Relaxed crystal structures

SiB2O5 (P21), relaxed in PBE:
{"group": "P2_1", "cell": {"a": 8.286, "b": 4.2, "c": 4.768, "beta": 105.53}, "sites": [["B", "2a", 0.0763, 0.4499, 0.9383], ["B", "2a", 0.0843, 0.9335, 0.6318], ["Si", "2a", 0.3764, 0.7196, 0.9325], ["O", "2a", 0.0122, 0.6024, 0.6364], ["O", "2a", 0.0374, 0.0999, 0.8908], ["O", "2a", 0.2442, 0.5211, 0.0681], ["O", "2a", 0.2562, 0.9223, 0.6601], ["O", "2a", 0.4953, 0.9695, 0.1616]]}

Si2O3F2 (Fdd2), relaxed in PBE:
{"group": "Fdd2", "cell": {"a": 18.015, "b": 8.489, "c": 6.273}, "sites": [["Si", "16b", 0.079, 0.0667, 0.855], ["O", "8a", 0, 0, 0.9391], ["O", "16b", 0.1156, 0.1742, 0.0398], ["F", "16b", 0.0647, 0.1722, 0.648]]}
